Relaxed crystal structures

Ti2Si2O7 (C2/m), relaxed in PBEsol:
{"group": "C2/m", "cell": {"a": 6.288, "b": 7.915, "c": 4.883, "beta": 100.46}, "sites": [["Ti", "4g", 0, 0.3323, 0], ["Si", "4i", 0.2279, 0, 0.3988], ["O", "2c", 0, 0, 0.5], ["O", "4i", 0.3937, 0, 0.7025], ["O", "8j", 0.2415, 0.1675, 0.2052]]}

Ca2Ti3O8 (C2/m), relaxed in r2SCAN:
{"group": "C2/m", "cell": {"a": 11.134, "b": 6.07, "c": 5.05, "beta": 110.51}, "sites": [["Ca", "4i", 0.2747, 0, 0.8382], ["Ti", "2a", 0, 0, 0], ["Ti", "4h", 0, 0.2662, 0.5], ["O", "4i", 0.0994, 0, 0.4054], ["O", "4i", 0.3965, 0, 0.548], ["O", "8j", 0.1037, 0.2201, 0.8933]]}
